Relaxed point defects in Ba2YBiO6 (R-3)

Each is one defect in a periodic cell, named by the atoms that it adds and removes. Nearby atoms may have rearranged, and its site needn't be the most stable one. Unless it was free, the lattice is the bulk crystal's, which may come from another functional.

One O vacancy (Ba12Bi6O35Y6, charge +2), loosely relaxed in r2SCAN:
59
Lattice="0 3.5164 9.8781 0 10.5491 0 -9.1358 5.2745 0" pbc="T T T"
O -1.487 3.947 1.082
Ba -5.936 7.036 1.234
O -4.582 9.491 1.225
O -7.781 9.644 1.187
Ba -3.178 12.275 1.224
Ba -9.1 12.363 1.226
O -4.668 4.542 1.306
O -2.807 7.08 1.275
O -5.97 12.37 1.253
O -7.679 14.894 1.321
O -1.605 9.909 1.351
Bi -0.035 3.602 2.522
Bi -3.03 8.81 2.483
Bi -6.095 14.079 2.485
O -1.35 2.291 3.451
O -7.602 7.953 3.511
O -4.47 7.777 3.646
O -7.503 13.018 3.636
O -6.264 5.197 3.742
O -0.316 5.231 3.685
O -1.488 8.114 3.718
O -3.303 10.491 3.704
Ba -6.03 10.571 3.74
O -4.522 13.358 3.692
Ba -3.151 5.339 3.778
Ba -9.107 15.724 3.812
Y -3.025 12.303 4.929
Y -6.102 7.028 4.952
Y -0.002 7.047 4.95
O -4.599 5.955 6.168
Ba -9.119 8.809 6.242
O -5.95 8.836 6.225
Ba -3.078 8.806 6.178
O -7.665 11.199 6.169
O -1.549 11.223 6.173
O -4.676 11.557 6.209
O -8.856 14.116 6.207
Ba -6.04 14.063 6.171
O -2.754 14.129 6.196
O -7.763 16.91 6.248
O -1.644 6.339 6.25
Bi -3.032 5.29 7.426
Bi -6.097 10.562 7.422
Bi -9.132 15.827 7.409
Ba -9.116 12.373 8.534
Ba -6.066 7.047 8.641
O -3.322 7.005 8.601
O -1.387 9.526 8.597
O -6.267 12.31 8.559
Ba -3.094 12.284 8.617
O -0.256 12.278 8.628
O -4.432 14.79 8.593
O -1.446 4.682 8.713
O -7.514 9.65 8.724
O -4.529 9.864 8.653
O -7.586 15.191 8.67
Y -0.03 13.973 9.82
Y -3.02 8.77 9.877
Y -6.094 14.067 9.863

One O vacancy (Ba12Bi6O35Y6, charge +1, atomic moments summing to 0.9 μB), loosely relaxed in r2SCAN:
59
Lattice="0 3.5164 9.8781 0 10.5491 0 -9.1358 5.2745 0" pbc="T T T"
O -1.592 4.11 1.14
Ba -5.959 7.05 1.246
O -2.784 7.125 1.224
O -4.587 9.481 1.222
Ba -9.108 12.28 1.232
Ba -3.137 12.324 1.247
O -5.892 12.429 1.201
O -4.694 4.603 1.321
O -7.717 9.878 1.254
O -7.689 14.875 1.301
O -1.615 9.963 1.375
Bi -9.126 8.749 2.431
Bi -3.028 8.809 2.473
Bi -6.105 14.087 2.478
O -1.393 2.336 3.619
O -4.425 7.711 3.626
O -7.503 12.983 3.601
O -0.277 5.147 3.65
O -6.334 5.194 3.738
Ba -3.07 5.267 3.726
O -7.501 8.1 3.694
O -1.474 8.106 3.703
Ba -6.094 10.533 3.701
O -3.342 10.458 3.73
O -4.534 13.382 3.701
Ba -9.134 15.74 3.803
Y -9.134 12.263 4.909
Y -3.049 12.289 4.944
Y -6.069 7.014 4.958
O -4.574 5.899 6.147
Ba -9.113 8.766 6.107
O -7.664 11.163 6.148
O -1.623 6.32 6.248
Ba -3.063 8.778 6.173
O -1.566 11.17 6.163
O -4.7 11.577 6.244
O -8.857 14.082 6.189
Ba -6.056 14.065 6.167
O -2.733 14.093 6.244
O -7.758 16.884 6.238
O -5.885 8.8 6.286
Bi -3.02 5.281 7.425
Bi -6.111 10.557 7.43
Bi -9.135 15.808 7.394
Ba -9.13 12.376 8.545
O -3.352 7.023 8.566
Ba -6.082 7.057 8.64
O -1.392 9.499 8.566
O -6.331 12.316 8.562
Ba -3.101 12.281 8.618
O -0.283 12.266 8.609
O -4.408 14.778 8.59
O -7.574 15.204 8.645
O -7.519 9.64 8.729
O -4.555 9.916 8.688
O -1.459 4.737 8.77
Y -0.04 13.967 9.808
Y -3.04 8.79 9.862
Y -6.084 14.085 9.856

One Ba vacancy (Ba11Bi6O36Y6, charge -2), relaxed in r2SCAN:
59
Lattice="0 3.5164 9.8781 0 10.5491 0 -9.1358 5.2745 0" pbc="T T T"
Y -6.092 10.55 0.003
Y -9.133 15.823 0.082
O -8.861 7.191 1.143
O -7.587 14.655 1.135
O -1.578 4.196 1.234
Ba -0.011 7.045 1.241
O -2.84 7.078 1.242
O -1.787 9.819 1.151
O -4.693 4.547 1.253
Ba -6.089 7.008 1.263
O -4.684 9.399 1.263
O -7.775 9.907 1.283
O -5.775 12.337 1.271
Ba -3.016 12.323 1.264
Bi -9.131 8.796 2.472
Bi -3.056 8.791 2.469
Bi -6.083 14.058 2.469
O -1.46 2.63 3.653
O -6.139 5.208 3.673
Ba -3.043 5.277 3.7
O -0.218 5.262 3.662
O -4.47 7.746 3.652
O -1.578 7.982 3.692
O -7.524 8.211 3.686
Ba -6.095 10.55 3.695
O -3.352 10.485 3.674
O -7.407 12.955 3.663
O -4.483 13.369 3.676
Y -6.155 6.997 4.911
Y -2.98 12.268 4.914
Y -9.131 12.384 4.906
Ba -3.04 8.786 6.121
Ba -6.082 14.073 6.123
Ba -0.002 3.517 6.163
O -4.624 5.934 6.186
O -1.657 6.332 6.213
O -5.821 8.837 6.181
O -7.695 11.181 6.166
O -4.737 11.626 6.187
O -2.802 14.106 6.2
O -1.674 11.217 6.34
O -8.856 14.043 6.343
O -7.704 16.948 6.354
Bi -3.036 5.269 7.404
Bi -6.1 10.547 7.39
Bi -9.131 15.833 7.41
O -1.442 4.616 8.621
Ba -6.106 7.034 8.647
O -3.282 6.98 8.607
Ba -0.007 7.036 8.648
O -7.476 9.475 8.584
O -1.349 9.498 8.646
O -4.513 9.901 8.616
O -6.355 12.26 8.6
Ba -3.029 12.304 8.645
O -4.413 14.755 8.596
O -0.254 12.263 8.656
O -7.551 15.206 8.677
Y -3.041 8.792 9.866

One Y vacancy (Ba12Bi6O36Y5, charge -3), loosely relaxed in r2SCAN:
59
Lattice="0 3.5164 9.8781 0 10.5491 0 -9.1358 5.2745 0" pbc="T T T"
Y -6.097 10.549 0.017
Ba -6.26 6.91 1.138
Ba -0.016 7.233 1.128
Ba -2.851 12.231 1.144
O -1.642 4.148 1.27
O -4.701 4.633 1.302
O -2.753 7.041 1.287
O -8.909 7.188 1.281
O -4.73 9.329 1.276
O -1.753 9.781 1.293
O -7.815 9.99 1.304
O -5.701 12.329 1.289
O -7.584 14.69 1.275
Bi -0.008 3.56 2.494
Bi -3.085 8.762 2.481
Bi -6.05 14.047 2.48
Ba 0 10.549 3.362
O -1.378 2.413 3.641
O -6.367 5.221 3.696
O -0.321 5.225 3.713
Ba -3.049 5.269 3.691
O -4.378 7.681 3.719
O -7.506 8.196 3.678
O -1.456 8.169 3.717
Ba -6.101 10.548 3.705
O -3.36 10.492 3.694
O -7.429 12.946 3.67
O -4.487 13.471 3.744
Y -6.129 7.037 4.939
Y -0.001 7.033 4.942
Y -3.009 12.304 4.943
O -4.647 5.869 6.133
O -1.707 6.394 6.215
O -5.775 8.849 6.188
Ba -3.034 8.793 6.177
O -1.632 11.147 6.207
O -7.681 11.17 6.166
O -4.762 11.661 6.161
O -8.817 14.118 6.167
Ba -6.088 14.073 6.191
O -2.769 14.12 6.185
O -7.759 16.927 6.242
Ba 0.001 3.517 6.519
Bi -3.088 5.293 7.402
Bi -6.051 10.579 7.402
Bi -9.13 15.781 7.389
O -1.555 4.649 8.608
O -3.437 7.012 8.592
O -1.321 9.349 8.579
O -7.383 9.559 8.59
O -4.405 10.012 8.605
O -0.226 12.153 8.602
O -6.385 12.299 8.596
O -4.438 14.708 8.578
O -7.495 15.191 8.61
Ba -6.289 7.109 8.74
Ba -2.876 12.432 8.744
Ba -9.121 12.104 8.753
Y -3.04 8.791 9.864

One Y vacancy (Ba12Bi6O36Y5, charge -2, atomic moments summing to 0.9 μB), loosely relaxed in r2SCAN:
59
Lattice="0 3.5164 9.8781 0 10.5491 0 -9.1358 5.2745 0" pbc="T T T"
Y -6.095 10.546 0.016
Ba -6.256 6.914 1.128
Ba -0.019 7.217 1.146
Ba -2.875 12.225 1.158
O -1.634 4.141 1.256
O -4.7 4.629 1.308
O -2.749 7.043 1.286
O -8.906 7.186 1.272
O -4.718 9.337 1.272
O -1.751 9.777 1.293
O -7.81 9.973 1.307
O -5.71 12.33 1.289
O -7.575 14.707 1.273
Bi -0.016 3.568 2.498
Bi -3.088 8.758 2.488
Bi -6.042 14.041 2.487
Ba -0.01 10.543 3.378
O -1.384 2.409 3.624
O -6.377 5.216 3.692
O -0.323 5.225 3.716
Ba -3.051 5.277 3.693
O -4.391 7.685 3.713
O -7.518 8.175 3.661
O -1.462 8.16 3.716
Ba -6.097 10.542 3.707
O -3.348 10.492 3.698
O -7.437 12.95 3.658
O -4.489 13.467 3.754
Y -6.131 7.039 4.938
Y -0.001 7.033 4.941
Y -3.006 12.302 4.944
O -4.646 5.873 6.126
O -1.699 6.39 6.226
O -5.788 8.848 6.184
Ba -3.039 8.798 6.176
O -7.675 11.18 6.166
O -1.619 11.167 6.223
O -4.748 11.656 6.167
O -8.815 14.117 6.163
Ba -6.087 14.065 6.188
O -2.759 14.125 6.189
O -7.752 16.931 6.258
Ba -9.125 8.797 6.503
Bi -3.094 5.3 7.395
Bi -6.049 10.582 7.394
Bi -9.121 15.773 7.384
O -1.562 4.632 8.61
O -3.428 7.01 8.593
O -1.326 9.367 8.575
O -7.385 9.563 8.59
O -4.418 10.004 8.609
O -0.23 12.154 8.61
O -6.388 12.296 8.596
O -4.438 14.712 8.572
O -7.503 15.199 8.625
Ba -6.263 7.115 8.726
Ba -9.117 12.122 8.736
Ba -2.881 12.427 8.755
Y -3.042 8.795 9.865

One Bi vacancy (Ba12Bi5O36Y6, charge -5), loosely relaxed in r2SCAN:
59
Lattice="0 3.5164 9.8781 0 10.5491 0 -9.1358 5.2745 0" pbc="T T T"
Y -3.114 5.234 0.011
Y -6.024 10.504 0.016
Y -9.131 5.352 0.051
Ba -9.131 12.297 0.654
Ba -6.085 7.05 1.223
Ba -3.044 12.291 1.234
O -7.666 14.638 1.17
O -1.661 4.078 1.265
O -8.776 7.135 1.285
O -2.722 7.073 1.26
O -4.655 9.364 1.331
O -7.77 9.898 1.295
O -1.726 9.923 1.254
O -5.76 12.334 1.293
O -4.783 4.676 1.354
Bi -0.001 3.517 2.47
Bi -2.995 8.786 2.47
Bi -6.141 14.071 2.468
O -1.367 2.408 3.643
O -0.362 5.175 3.65
O -4.356 7.631 3.579
O -3.379 10.521 3.649
O -4.479 13.495 3.606
O -6.413 5.236 3.676
Ba -3.051 5.258 3.718
O -7.477 8.229 3.674
Ba -6.097 10.567 3.708
O -7.409 12.937 3.689
O -1.472 8.218 3.77
Ba -0.003 10.56 4.279
Y -0.006 6.954 4.888
Y -6.023 7.075 4.927
Y -3.115 12.354 4.922
O -7.724 11.021 6.14
O -1.765 11.33 6.136
O -8.917 13.897 6.131
O -7.58 16.97 6.146
O -4.636 5.837 6.174
O -1.73 6.393 6.229
O -5.641 8.9 6.15
O -4.861 11.749 6.168
O -2.716 14.154 6.189
Ba -9.134 8.474 6.333
Ba -2.75 8.945 6.32
Ba -6.376 14.246 6.31
Bi -3.045 5.275 7.427
Bi -6.094 10.549 7.387
Ba -6.385 6.879 8.501
Ba -0.001 7.345 8.483
Ba -2.768 12.129 8.509
O -7.406 9.43 8.588
O -4.502 9.987 8.641
O -6.42 12.218 8.629
O -4.275 14.625 8.649
O -1.415 4.803 8.678
O -3.497 6.923 8.667
O -1.555 9.398 8.671
O -0.227 12.478 8.684
O -7.37 15.046 8.679

One Bi vacancy (Ba12Bi5O36Y6, charge -4, atomic moments summing to 1 μB), loosely relaxed in r2SCAN:
59
Lattice="0 3.5164 9.8781 0 10.5491 0 -9.1358 5.2745 0" pbc="T T T"
Y -3.114 5.231 0.01
Y -9.12 5.351 0.043
Y -6.026 10.503 0.012
Ba -9.12 12.278 0.708
Ba -6.072 7.046 1.228
O -1.715 9.884 1.217
Ba -3.051 12.281 1.227
O -7.666 14.637 1.166
O -1.641 4.083 1.258
O -8.782 7.123 1.27
O -2.721 7.068 1.257
O -4.649 9.377 1.325
O -7.773 9.889 1.3
O -5.787 12.331 1.302
O -4.768 4.666 1.357
Bi -0.001 3.517 2.47
Bi -2.995 8.782 2.466
Bi -6.142 14.075 2.472
O -1.364 2.419 3.639
O -4.37 7.64 3.578
O -3.351 10.524 3.638
O -4.487 13.48 3.612
O -6.415 5.241 3.678
O -0.355 5.186 3.668
Ba -3.065 5.262 3.711
O -7.496 8.225 3.68
Ba -6.086 10.576 3.712
O -7.421 12.976 3.726
O -1.471 8.219 3.772
Ba -0.015 10.581 4.227
Y -0.017 6.957 4.897
Y -6.023 7.077 4.927
Y -3.112 12.353 4.926
O -5.667 8.905 6.144
O -1.749 11.338 6.143
O -7.601 16.978 6.15
O -4.641 5.848 6.18
O -1.724 6.398 6.237
O -7.725 11.064 6.154
O -4.848 11.742 6.177
O -8.951 13.94 6.165
O -2.726 14.164 6.174
Ba -0.004 3.261 6.291
Ba -2.786 8.945 6.305
Ba -6.337 14.227 6.314
Bi -3.045 5.274 7.425
Bi -6.093 10.55 7.391
Ba -6.354 6.878 8.511
Ba -2.802 12.15 8.504
Ba -9.133 12.555 8.528
O -7.413 9.425 8.58
O -4.495 9.977 8.635
O -6.411 12.208 8.643
O -4.289 14.631 8.64
O -1.413 4.759 8.663
O -3.473 6.918 8.672
O -1.534 9.392 8.665
O -0.191 12.435 8.655
O -7.387 15.035 8.672

One interstitial O atom (Ba12Bi6O37Y6, charge -2), loosely relaxed in r2SCAN:
61
Lattice="0 3.5164 9.8781 0 10.5491 0 -9.1358 5.2745 0" pbc="T T T"
Y -6.076 10.584 0.004
O -1.528 4.209 1.185
Ba -6.078 7.028 1.176
O -2.713 7.14 1.221
O -4.539 9.517 1.219
Ba -9.082 12.315 1.228
O -7.54 14.772 1.165
O -8.858 7.076 1.287
O -7.713 9.781 1.285
O -5.811 12.359 1.291
Ba -3.028 12.356 1.343
O -4.608 4.593 1.377
O -1.55 9.863 1.41
Bi -0.024 3.508 2.479
Bi -3.016 8.798 2.505
Bi -6.045 14.08 2.495
O -4.481 7.686 3.512
O -7.571 13.047 3.519
O -1.482 2.509 3.61
O -0.221 5.261 3.631
Ba -6.148 10.502 3.617
O -4.393 13.483 3.631
O -6.374 5.218 3.727
Ba -3.001 5.236 3.716
O -3.322 10.466 3.745
Ba -0.019 10.582 3.689
O -7.643 8.1 3.783
O -1.51 8.088 3.787
Y -6.056 7.069 4.933
Y -9.052 12.284 4.971
Y -3.231 12.202 5.155
O -5.445 11.955 5.57
O -1.229 11.329 5.932
O -4.472 6.008 6.077
O -5.739 8.877 6.124
Ba -2.927 8.7 6.172
Ba -9.118 8.772 6.195
O -8.823 14.105 6.225
Ba -6.094 14.274 6.225
O -1.55 6.238 6.284
O -7.804 11.096 6.286
O -2.823 14.082 6.293
O -7.544 16.875 6.392
O -3.711 10.988 6.98
Bi -5.888 10.664 7.27
Bi -3.024 5.294 7.432
Bi -9.108 15.852 7.404
O -1.374 9.494 8.533
O -7.541 9.597 8.51
O -3.272 7.023 8.597
Ba -9.041 12.246 8.601
O -6.221 12.329 8.566
O -0.249 12.278 8.636
O -4.507 14.892 8.564
Ba -6.064 7.182 8.657
O -7.614 15.163 8.725
O -1.552 4.591 8.761
Ba -2.981 12.467 8.827
O -4.852 9.654 8.909
Y -3.04 8.838 9.843
Y -9.059 8.83 9.86

One interstitial O atom (Ba12Bi6O37Y6, charge -1, atomic moments summing to 0.9 μB), loosely relaxed in r2SCAN:
61
Lattice="0 3.5164 9.8781 0 10.5491 0 -9.1358 5.2745 0" pbc="T T T"
Y -9.081 5.303 0
Y -6.077 10.574 0.003
O -1.501 4.212 1.163
Ba -6.071 7.026 1.214
O -2.718 7.133 1.228
O -4.539 9.508 1.211
Ba -9.08 12.313 1.244
O -7.562 14.759 1.193
O -8.852 7.078 1.288
O -7.689 9.784 1.305
O -5.815 12.364 1.279
Ba -3.025 12.357 1.309
O -4.617 4.593 1.37
O -1.563 9.866 1.393
Bi -0.01 3.515 2.475
Bi -3.013 8.799 2.494
Bi -6.043 14.08 2.495
O -4.476 7.719 3.543
O -1.474 2.513 3.599
O -0.225 5.258 3.635
Ba -6.127 10.488 3.62
O -7.5 13.018 3.586
O -4.411 13.479 3.648
O -6.365 5.223 3.724
Ba -3.007 5.254 3.711
O -3.304 10.479 3.724
Ba -0.008 10.583 3.692
O -7.638 8.101 3.785
O -1.498 8.097 3.772
Y -6.062 7.063 4.943
Y -9.068 12.291 4.965
Y -3.127 12.258 5.059
O -5.308 11.879 5.676
O -1.24 11.354 5.953
O -4.478 6.009 6.084
Ba -2.947 8.698 6.149
Ba -9.125 8.772 6.188
O -5.758 8.882 6.152
O -8.839 14.117 6.215
Ba -6.096 14.258 6.22
O -1.554 6.256 6.285
O -7.767 11.127 6.263
O -2.81 14.093 6.277
O -7.54 16.86 6.399
O -3.816 11.068 6.854
Bi -3.023 5.293 7.429
Bi -6.005 10.594 7.354
Bi -9.109 15.853 7.406
O -1.455 9.54 8.48
O -7.546 9.567 8.521
O -3.27 7.019 8.602
Ba -9.08 12.283 8.615
O -6.234 12.311 8.56
O -0.243 12.27 8.646
O -4.51 14.88 8.555
Ba -6.061 7.128 8.679
O -7.644 15.126 8.732
O -1.55 4.586 8.753
Ba -2.981 12.454 8.817
O -4.806 9.698 8.88
Y -3.036 8.829 9.859

One interstitial Ba atom (Ba13Bi6O36Y6, charge +2), loosely relaxed in r2SCAN:
61
Lattice="0 3.5164 9.8781 0 10.5491 0 -9.1358 5.2745 0" pbc="T T T"
Ba -5.062 7.588 0.415
O -0.139 1.92 1.115
O -2.667 7.23 1.06
O -5.864 12.495 1.064
Ba -9.091 12.296 1.233
Ba -2.97 12.277 1.191
O -4.856 4.817 1.254
O -7.653 9.687 1.271
O -4.418 9.851 1.295
O -1.635 4.373 1.396
O -1.539 9.88 1.362
O -7.792 14.672 1.417
Ba -7.06 6.444 2.016
Bi -0.063 3.567 2.476
Bi -2.95 8.828 2.473
Bi -6.049 13.988 2.475
O -4.574 7.721 3.36
O -4.342 13.353 3.442
O -7.348 12.833 3.642
O -1.358 2.45 3.682
O -0.204 5.204 3.726
Ba -3.043 5.307 3.686
O -1.475 7.968 3.664
Ba -6.033 10.445 3.657
O -7.675 8.092 3.808
O -3.117 10.365 3.862
Ba -0.241 10.425 3.919
O -6.31 15.569 3.923
Y -9.069 12.271 4.939
Y -3.066 12.327 4.879
Y -6.053 7.029 5.021
O -4.815 11.633 6.004
Ba -0.023 3.488 6.066
O -5.874 8.86 6.131
O -8.91 14.161 6.105
O -2.886 14.167 6.092
O -4.53 6.107 6.205
Ba -2.971 8.763 6.19
Ba -6.038 14.107 6.201
O -1.601 6.353 6.253
O -7.776 11.139 6.303
O -1.556 11.309 6.253
O -7.716 16.893 6.26
Bi -6.059 10.566 7.292
Bi -2.998 5.3 7.373
Bi -9.084 15.806 7.416
O -4.259 9.884 8.293
O -6.164 12.389 8.422
Ba -2.812 12.488 8.376
O -1.42 4.426 8.472
O -4.4 14.803 8.515
O -1.275 9.407 8.577
Ba -9.052 12.259 8.608
O -7.507 15.131 8.578
O -3.17 6.901 8.727
Ba -6.046 7.063 8.657
O -0.127 12.215 8.667
O -7.224 9.633 8.854
Y -2.943 8.74 9.825
Y -0.003 14.034 9.812
Y -6.06 14.177 9.835

One interstitial Y atom (Ba12Bi6O36Y7, charge +3), loosely relaxed in r2SCAN:
61
Lattice="0 3.5164 9.8781 0 10.5491 0 -9.1358 5.2745 0" pbc="T T T"
Y -4.681 7.428 0.546
O -2.627 7.274 0.959
O -0.17 1.964 1.069
O -4.361 9.593 1.076
O -5.841 12.501 1.079
O -4.829 5.016 1.214
Ba -9.056 12.298 1.23
Ba -2.975 12.263 1.215
O -7.736 14.782 1.331
O -7.691 9.784 1.383
O -1.656 4.413 1.467
O -1.505 9.926 1.5
Ba -7.006 6.68 1.725
Bi -6.069 14.089 2.431
Bi -0.097 3.578 2.513
Bi -2.949 8.86 2.505
O -4.643 7.651 3.065
O -4.431 13.407 3.5
O -1.42 2.418 3.628
O -7.422 12.939 3.582
Ba -3.048 5.309 3.698
O -1.578 7.939 3.733
Ba -6.13 10.527 3.694
O -6.374 5.147 3.803
O -0.173 5.162 3.846
O -7.715 8.004 3.775
O -3.333 10.379 3.851
Ba -0.111 10.497 3.872
Y -3.075 12.335 4.886
Y -6.062 7.061 4.961
Y -9.084 12.301 4.958
O -8.919 14.218 6.028
O -2.844 14.201 6.037
O -4.467 6.167 6.105
Ba -9.123 8.787 6.134
O -5.807 8.944 6.066
Ba -6.091 14.137 6.114
Ba -2.954 8.792 6.227
O -1.521 11.336 6.214
O -7.615 11.381 6.338
O -4.714 11.724 6.279
O -7.635 16.897 6.325
O -1.538 6.364 6.362
Bi -3.029 5.286 7.353
Bi -6.036 10.54 7.398
Bi -9.081 15.792 7.4
Ba -2.881 12.493 8.321
O -4.527 14.771 8.39
O -1.53 4.36 8.512
O -1.308 9.343 8.48
O -4.312 9.871 8.513
Ba -6.075 7.013 8.628
O -7.419 9.473 8.603
Ba -9.038 12.247 8.611
O -7.554 14.944 8.554
O -0.149 12.123 8.733
O -3.235 6.821 8.764
O -6.072 11.999 8.986
Y -2.875 8.641 9.786
Y -0.059 14.001 9.798
Y -6.055 14.096 9.858

One interstitial Y atom (Ba12Bi6O36Y7, charge +2, atomic moments summing to 1 μB), loosely relaxed in r2SCAN:
61
Lattice="0 3.5164 9.8781 0 10.5491 0 -9.1358 5.2745 0" pbc="T T T"
Y -4.653 7.413 0.505
O -2.575 7.318 0.933
O -0.143 1.967 1.067
O -4.753 5.242 1.108
O -4.375 9.584 1.079
O -5.846 12.39 1.061
Ba -9.046 12.307 1.235
Ba -3.006 12.267 1.235
O -7.839 14.79 1.322
O -7.711 9.787 1.376
O -1.665 4.377 1.454
O -1.542 9.979 1.509
Ba -6.99 6.636 1.771
Bi -0.094 3.565 2.519
Bi -2.949 8.851 2.499
Bi -6.086 14.048 2.457
O -4.629 7.651 3.085
O -1.391 2.372 3.628
O -7.462 12.872 3.608
O -4.37 13.366 3.562
Ba -3.08 5.301 3.668
O -1.572 7.942 3.733
Ba -6.116 10.529 3.682
O -0.23 5.151 3.848
O -7.696 8.052 3.787
O -6.438 5.193 3.893
O -3.338 10.364 3.859
Ba -0.102 10.474 3.854
Y -3.055 12.32 4.901
Y -6.07 7.071 4.973
Y -9.098 12.285 4.966
O -8.896 14.218 6.025
O -2.793 14.204 6.042
O -4.459 6.16 6.091
Ba -9.117 8.794 6.133
O -5.775 8.951 6.067
Ba -6.095 14.126 6.099
Ba -2.949 8.792 6.205
O -1.51 11.315 6.216
O -7.638 11.347 6.337
O -4.728 11.754 6.271
O -1.547 6.394 6.398
O -7.631 16.946 6.375
Bi -3.037 5.287 7.354
Bi -6.034 10.542 7.383
Bi -9.075 15.797 7.397
Ba -2.866 12.503 8.313
O -4.247 9.937 8.446
O -4.532 14.739 8.357
O -1.544 4.401 8.536
O -1.282 9.321 8.464
O -7.407 9.445 8.596
Ba -9.017 12.237 8.615
O -7.555 14.951 8.551
Ba -6.089 6.998 8.679
O -0.18 12.128 8.73
O -3.288 6.824 8.771
O -6.104 11.98 8.973
Y -2.86 8.656 9.773
Y -0.072 14.009 9.803
Y -6.062 14.068 9.839

One interstitial Bi atom (Ba12Bi7O36Y6, charge +5), loosely relaxed in r2SCAN:
61
Lattice="0 3.5164 9.8781 0 10.5491 0 -9.1358 5.2745 0" pbc="T T T"
Ba -7.061 7.411 0.719
O -1.364 4.155 1.014
O -7.455 14.814 1.045
O -1.753 9.686 1.071
Ba -9.034 12.294 1.182
Ba -2.948 12.377 1.196
O -4.689 8.769 1.331
O -7.706 9.812 1.306
O -5.841 12.314 1.354
O -0.201 1.663 1.492
O -4.24 4.444 1.598
O -2.563 6.877 1.58
Bi -4.578 6.553 1.812
Bi -6.064 14.081 2.443
Bi -0.076 3.588 2.535
Bi -2.888 8.921 2.557
O -6.098 5.722 3.069
O -0.188 5.405 3.54
O -3.453 10.653 3.469
Ba -6.202 10.617 3.622
O -1.538 2.729 3.746
O -4.191 7.578 3.687
O -7.59 13.429 3.658
Ba -9.03 15.963 3.744
O -7.629 8.178 3.763
O -1.413 8.435 3.849
O -4.727 13.461 3.922
Ba -2.842 5.061 4.079
Y -9.111 12.382 4.898
Y -6.064 7.112 4.986
Y -3.078 12.281 4.969
O -7.492 11.264 5.927
O -1.438 11.241 5.995
O -4.604 5.866 6.121
Ba -2.936 8.796 6.148
O -7.606 16.669 6.1
Ba -0.05 3.512 6.178
O -1.584 6.214 6.215
Ba -6.113 14.079 6.233
O -8.941 14.03 6.34
O -2.872 14.009 6.335
O -5.742 8.756 6.402
O -4.436 11.306 6.467
Bi -6.159 10.584 7.319
Bi -9.102 15.849 7.338
Bi -3.068 5.247 7.431
Ba -0.109 7.081 8.412
O -7.685 9.667 8.407
O -0.143 12.33 8.445
O -3.302 7.059 8.474
O -1.512 9.723 8.479
O -6.37 12.348 8.453
Ba -6.114 7.032 8.601
Ba -3.026 12.294 8.609
O -1.509 4.652 8.68
O -4.422 14.831 8.715
O -7.608 15.189 8.698
O -4.773 9.887 9.552
Y -2.818 8.671 9.746
Y -0.09 13.99 9.811
Y -6.111 14.119 9.841

One interstitial Bi atom (Ba12Bi7O36Y6, charge +3), loosely relaxed in r2SCAN:
61
Lattice="0 3.5164 9.8781 0 10.5491 0 -9.1358 5.2745 0" pbc="T T T"
Y -9.059 5.31 0.005
Y -6.148 10.54 0.043
Y -3.085 5.113 0.06
O -4.802 4.478 1.131
O -4.446 9.359 1.072
Ba -6.109 7.022 1.232
O -1.517 9.518 1.227
O -7.769 9.695 1.209
Ba -3.075 12.203 1.202
O -1.661 4.02 1.317
O -8.99 6.995 1.326
O -2.607 6.927 1.414
O -6.017 12.242 1.387
O -7.691 14.732 1.351
Ba -8.834 12.189 1.531
Bi -0.02 3.455 2.489
Bi -3.043 8.755 2.545
Bi -6.07 14.053 2.471
O -0.169 5.217 3.637
O -4.456 7.76 3.643
O -7.525 8.123 3.644
O -3.194 10.545 3.554
O -4.422 13.38 3.552
Ba -9.09 15.785 3.632
O -6.225 5.219 3.668
Ba -3.052 5.25 3.744
O -1.282 2.424 3.802
O -1.479 8.144 3.757
Ba -6.12 10.52 3.766
O -7.444 13.074 3.785
Y -3.037 12.283 4.845
Y -6.105 7.045 4.922
Y -0.02 6.975 4.979
O -4.896 11.524 5.956
Ba -6.28 14.196 5.976
O -2.971 14.205 6.043
Ba -0.075 3.482 6.145
O -1.696 6.255 6.124
O -7.837 16.792 6.083
O -4.668 5.985 6.21
Ba -3.058 8.782 6.178
O -7.769 11.083 6.238
O -5.867 8.752 6.286
O -9.094 14.039 6.279
O -1.724 11.286 6.528
Bi -3.053 5.35 7.373
Bi -6.132 10.481 7.389
Bi -9.081 15.777 7.378
Ba -3.976 12.838 7.909
O -3.093 7.121 8.46
O -6.392 12.286 8.508
O -7.47 15.086 8.487
O -1.532 4.462 8.569
Ba -6.088 6.96 8.623
O -4.363 10.072 8.606
Ba -0.007 6.997 8.666
O -7.384 9.486 8.712
O -4.529 15.162 8.733
O -9.129 17.398 8.788
O -1.189 9.6 8.951
Bi -2.021 11.532 9.494

One interstitial Bi atom (Ba12Bi7O36Y6, charge +4, atomic moments summing to 0.9 μB), loosely relaxed in r2SCAN:
61
Lattice="0 3.5164 9.8781 0 10.5491 0 -9.1358 5.2745 0" pbc="T T T"
Y -6.144 10.533 0.049
Y -3.089 5.095 0.066
O -4.808 4.474 1.133
O -4.433 9.363 1.057
Ba -6.11 7.025 1.232
O -1.524 9.488 1.201
O -7.766 9.686 1.211
Ba -3.075 12.202 1.203
O -1.656 4.016 1.311
O -9.001 6.987 1.332
O -2.61 6.923 1.406
O -6.02 12.249 1.378
O -7.691 14.762 1.362
Ba -8.83 12.183 1.54
Bi -0.019 3.454 2.488
Bi -3.053 8.757 2.544
Bi -6.067 14.048 2.473
O -0.159 5.213 3.641
O -4.464 7.765 3.638
O -7.531 8.116 3.649
O -3.176 10.548 3.55
O -4.428 13.377 3.561
Ba -9.094 15.783 3.638
O -6.219 5.217 3.67
Ba -3.049 5.255 3.742
O -1.478 8.134 3.737
O -1.285 2.433 3.803
Ba -6.118 10.526 3.764
O -7.446 13.082 3.779
Y -3.036 12.284 4.846
Y -6.109 7.05 4.922
Y -0.019 6.978 4.976
O -4.884 11.516 5.965
Ba -6.28 14.189 5.976
O -2.998 14.217 6.034
Ba -0.079 3.49 6.138
O -1.687 6.252 6.126
O -7.834 16.8 6.1
O -4.658 5.991 6.192
Ba -3.049 8.788 6.173
O -7.753 11.094 6.23
O -5.861 8.752 6.297
O -9.105 14.046 6.27
O -1.731 11.317 6.564
Bi -3.048 5.356 7.371
Bi -6.127 10.489 7.39
Bi -9.085 15.777 7.371
Ba -3.957 12.847 7.911
O -3.117 7.126 8.446
O -6.381 12.287 8.511
O -7.487 15.075 8.501
O -1.54 4.453 8.564
Ba -6.084 6.957 8.622
O -4.336 10.082 8.611
Ba -0.003 7.002 8.668
O -7.378 9.491 8.71
O -4.538 15.163 8.717
O -0.006 12.089 8.833
O -1.197 9.592 8.947
Bi -2.026 11.504 9.499
Y -9.066 8.836 9.868
